Relaxed surfaces of NO2 (Pnma)

Miller indices refer to the conventional cell with roughly a = 7.6 Å, b = 5.4 Å, c = 7.0 Å. A slab's termination, or an adsorbate's site, needn't be the most stable one. Unless it was free, the lattice is the bulk crystal's, which may come from another functional.

A (100) slab (16 N and 32 O atoms), relaxed in r2SCAN+rVV10 with the first 18 atoms held:
48
Lattice="5.4472 0 0 0 7.0639 0 0 0 27.4141" pbc="T T F"
O 1.362 5.599 11.3
N 4.085 4.812 11.587
O 4.085 5.898 11.665
O 1.362 1.166 11.958
N 1.362 2.252 12.036
O 4.085 1.464 12.323
N 4.085 2.477 13.012
O 3.006 3.034 13.372
O 5.165 3.034 13.372
O 0.283 6.566 14.042
O 2.441 6.566 14.042
N 1.362 6.009 14.402
O 1.362 4.996 15.091
N 4.085 5.784 15.378
O 4.085 4.698 15.456
O 1.362 2.366 15.749
N 1.362 1.28 15.827
O 4.085 2.067 16.114
O 0.284 6.437 6.707
O 2.44 6.437 6.707
N 1.362 5.777 6.758
O 1.362 4.553 6.861
O 4.085 4.304 7.536
N 4.085 5.366 7.782
O 1.362 2.062 8.077
N 1.362 0.999 8.326
O 4.085 1.892 8.533
N 4.085 0.934 9.301
O 3.009 0.414 9.709
O 5.162 0.414 9.709
O 0.28 4.105 10.149
O 2.443 4.105 10.149
N 1.362 4.634 10.547
N 4.085 1.102 16.868
O 3.004 0.573 17.265
O 5.167 0.573 17.265
O 0.285 3.946 17.705
O 2.439 3.946 17.705
N 1.362 4.466 18.113
O 1.362 5.424 18.881
N 4.085 4.531 19.088
O 4.085 5.594 19.338
N 1.362 1.834 19.632
O 1.362 0.772 19.878
O 4.085 1.021 20.553
N 4.085 2.245 20.656
O 3.007 2.905 20.707
O 5.164 2.905 20.707

A (010) slab (24 N and 48 O atoms), relaxed in r2SCAN+rVV10 with the first 28 atoms held:
72
Lattice="7.0639 0 0 0 7.5823 0 0 0 28.6962" pbc="T T F"
O 0.498 1.56 11.342
O 3.034 5.351 11.342
O 4.03 2.231 11.907
O 6.566 6.022 11.907
O 2.366 0.147 12.986
N 1.28 0.224 12.986
N 4.587 2.591 12.986
O 5.599 3.28 12.986
O 1.166 3.938 12.986
N 2.252 4.015 12.986
N 6.009 6.382 12.986
O 4.996 7.071 12.986
O 4.03 2.231 14.065
O 6.566 6.022 14.065
O 0.498 1.56 14.631
O 3.034 5.351 14.631
O 2.067 0.512 15.71
N 1.055 1.201 15.71
N 4.812 3.567 15.71
O 5.898 3.644 15.71
O 1.464 4.303 15.71
N 2.477 4.992 15.71
O 4.698 7.436 15.71
N 5.784 7.358 15.71
O 0.498 1.56 16.789
O 3.034 5.351 16.789
O 4.03 2.231 17.354
O 6.566 6.022 17.354
O 3.667 2.191 6.587
O 6.929 5.982 6.587
N 1.166 0.254 7.539
N 2.366 4.046 7.539
O 1.309 3.753 7.603
O 2.223 7.544 7.603
N 4.175 2.129 7.708
N 6.421 5.92 7.708
O 5.218 1.543 7.972
O 5.378 5.334 7.972
O 3.54 2.71 8.691
O 7.056 6.501 8.691
O 0.645 1.646 9.195
O 2.887 5.437 9.195
O 5.903 3.432 10.113
O 4.693 7.223 10.113
O 2.121 0.523 10.316
N 1.121 1.233 10.285
N 4.844 3.591 10.308
O 1.411 4.314 10.316
N 2.411 5.024 10.285
N 5.752 7.382 10.308
N 1.312 0.2 18.388
N 4.653 2.558 18.412
O 5.653 3.268 18.38
N 2.22 3.992 18.388
N 5.943 6.349 18.412
O 4.943 7.059 18.38
O 2.371 0.359 18.583
O 1.161 4.15 18.583
O 4.177 2.145 19.501
O 6.419 5.936 19.501
O 0.008 1.081 20.006
O 3.524 4.872 20.006
O 1.686 2.248 20.724
O 1.846 6.039 20.724
N 0.643 1.662 20.988
N 2.889 5.454 20.988
O 4.841 0.038 21.093
O 5.755 3.83 21.093
N 4.698 3.537 21.157
N 5.898 7.328 21.157
O 0.135 1.6 22.109
O 3.397 5.391 22.109

A (001) slab (16 N and 32 O atoms), relaxed in r2SCAN+rVV10:
48
Lattice="5.4472 0 0 0 7.5823 0 0 0 26.0521" pbc="T T F"
O 4.085 0.479 6.711
O 1.362 1.251 6.944
O 0.283 5.792 7.276
O 2.441 5.792 7.276
N 4.085 4.26 7.547
N 1.362 5.175 7.498
N 4.085 0.237 7.776
O 1.362 4.014 7.901
N 1.362 1.251 8.166
O 4.085 3.892 8.572
O 0.286 1.257 8.839
O 2.438 1.257 8.839
O 3.007 5.699 10.266
O 5.164 5.699 10.266
N 1.362 7.184 10.621
O 1.362 3.371 10.741
N 4.085 6.23 10.663
O 4.085 2.708 10.944
O 4.085 7.217 11.389
O 1.362 7.545 11.65
N 1.362 3.411 11.831
N 4.085 2.363 12.117
O 3.007 2.185 12.758
O 5.163 2.185 12.758
O 0.284 5.397 13.294
O 2.44 5.397 13.294
N 1.362 5.219 13.935
N 4.085 4.172 14.221
O 4.085 0.037 14.403
O 1.362 0.365 14.663
O 1.362 4.874 15.108
O 4.085 4.212 15.312
N 4.085 0.399 15.431
N 1.362 1.352 15.39
O 0.283 1.883 15.786
O 2.44 1.883 15.786
O 3.01 6.325 17.213
O 5.161 6.325 17.213
O 1.362 3.69 17.48
N 4.085 6.331 17.886
O 4.085 3.568 18.151
N 1.362 7.346 18.276
N 1.362 3.323 18.505
N 4.085 2.407 18.554
O 3.006 1.79 18.776
O 5.164 1.79 18.776
O 4.085 6.331 19.108
O 1.362 7.103 19.342

A (211) slab (32 N and 64 O atoms), relaxed in r2SCAN+rVV10 with the first 40 atoms held:
96
Lattice="8.9203 0 0 -2.2675 11.4857 0 0 0 24.1174" pbc="T T F"
O 6.345 7.702 9.811
O 0.567 0.353 10.33
O 4.552 3.564 10.283
N -0.952 9.203 10.27
O 0.567 5.975 10.436
N 6.119 11.215 10.399
O 3.418 9.5 10.503
N 0.182 3.756 10.607
N 5.412 3.014 10.662
O 5.027 0.796 10.834
O -0.092 8.756 10.766
O 5.027 6.418 10.94
N 6.127 7.042 10.87
O 1.042 3.207 10.987
N 4.278 9.053 10.999
N 3.927 0.647 11.443
O 5.902 10.555 11.458
O 3.125 1.566 11.553
O 6.929 7.032 11.796
O 1.442 10.998 11.962
O 7.479 4.019 12.155
O 1.991 7.984 12.321
O 8.063 1.965 12.565
N 7.261 2.884 12.674
O 3.019 4.462 12.659
O 1.225 0.324 13.13
N 4.642 5.963 13.118
N 2.793 7.975 13.247
O 3.893 8.598 13.178
O 6.161 2.735 13.284
O 0.092 6.26 13.351
N 5.776 0.516 13.455
N -0.182 11.26 13.51
O 5.502 5.516 13.614
N 2.801 3.802 13.718
O -0.567 9.041 13.681
O 1.701 3.178 13.787
N 0.952 5.813 13.847
O 4.368 11.453 13.835
O 2.575 7.315 14.306
O 5.102 8.235 6.281
O 4.567 10.325 6.442
N 4.464 9.151 6.83
O 1.138 10.494 6.91
O 2.075 3.35 6.998
N 5.146 0.272 7.075
N -0.263 6.301 7.297
N 3.684 6.811 7.365
O 0.281 1.429 7.54
O -1.15 6.897 7.527
N 2.983 2.893 7.68
O 4.143 3.316 7.667
O 3.69 8.876 7.801
N 1.047 0.825 8.046
O -0.471 4.299 8.025
O -0.388 9.483 8.049
N 0.686 10.137 8.04
O 5.327 0.546 8.115
O 4.25 6.222 8.092
O 2.744 1.891 8.482
N 7.327 4.067 8.593
O 6.501 4.962 8.728
O 1.463 6.914 8.702
O 7.14 2.905 9.017
O 1.27 10.438 9.076
O 5.315 11.227 9.471
O 2.42 5.194 9.625
N 1.502 6.01 9.594
N -1.502 9.007 14.523
O 6.5 9.822 14.493
O 3.605 3.79 14.646
O 7.65 4.579 15.041
O 4.048 0.625 15.1
O -1.463 8.102 15.415
O 2.42 10.055 15.389
N 1.593 10.95 15.524
O 8.444 1.64 15.635
O 5.861 2.985 16.002
O 4.67 8.794 16.025
N 1.22 2.706 16.071
N -0.686 4.879 16.077
O 0.388 5.533 16.068
O 0.471 10.717 16.092
O 5.23 6.141 16.316
N 8.205 0.638 16.437
O 7.045 0.215 16.451
O 1.986 2.102 16.577
O 1.15 8.119 16.591
N 5.236 8.206 16.752
N 0.263 8.716 16.821
N 6.042 3.259 17.043
O 0.193 0.181 17.119
O 7.782 4.522 17.208
N 4.456 5.866 17.288
O 4.354 4.691 17.676
O 3.818 6.782 17.837

A (111) slab (24 N and 48 O atoms), relaxed in r2SCAN+rVV10 with the first 30 atoms held:
72
Lattice="8.9203 0 0 3.3264 8.7235 0 0 0 24.9502" pbc="T T F"
O 6.819 1.312 10.209
N 2.449 1.6 10.453
O 9.196 5.084 10.507
N 7.68 0.916 10.748
O 4.259 6.155 10.693
O 3.31 1.204 10.992
O 6.161 7.015 11.302
N 5.06 6.449 11.571
O 10.621 7.598 11.634
O 9.746 2.353 11.831
N 6.909 4.505 12.106
O 8.719 8.561 12.062
O 5.286 2.936 12.162
O 2.359 4.862 12.229
N 9.521 7.657 12.259
N 0.608 1.45 12.692
O 7.77 4.244 12.721
N 3.219 4.601 12.844
O 4.843 6.17 12.788
O 1.41 0.545 12.888
O 9.303 6.753 13.119
O 8.428 1.508 13.316
N 5.068 2.658 13.379
O 3.968 2.091 13.648
O 6.819 7.902 13.959
N 11.37 8.19 14.203
O 5.87 2.951 14.257
O 9.853 4.022 14.443
N 7.68 7.507 14.497
O 3.31 7.795 14.741
O 10.113 3.503 6.67
N 2.065 2.912 6.984
O 1.388 0.91 7.632
O 6.226 0.273 7.651
O 3.913 4.49 7.748
O 4.126 0.647 8.097
N 5.177 0.031 8.244
N 10.115 6.587 8.259
N 0.421 1.069 8.424
O 8.615 2.051 8.366
O 8.577 4.992 8.43
O 5.835 7.133 8.467
N 3.794 3.767 8.744
O 2.58 3.338 9.013
O 10.904 6.458 9.008
N 6.559 6.652 9.129
O 8.509 7.772 9.111
O 0.252 0.161 9.302
O 4.695 3.434 9.485
N 8.391 4.727 9.655
O 7.331 4.123 9.957
O 2.798 4.983 14.993
N 1.738 4.379 15.295
O 5.434 5.673 15.465
O 6.551 0.221 15.648
O 1.619 1.335 15.839
N 3.57 2.454 15.821
O 8.146 2.648 15.942
O 7.549 5.768 15.937
N 6.335 5.339 16.206
O 4.294 1.973 16.483
O 10.472 4.114 16.52
N 9.708 8.037 16.526
O 10.434 7.056 16.584
N 1.625 0.351 16.706
N 8.934 2.52 16.691
O 6.003 8.46 16.853
O 6.216 4.616 17.202
O 0.577 0.11 17.299
O 8.741 8.196 17.319
N 8.064 6.194 17.967
O 8.936 5.604 18.28
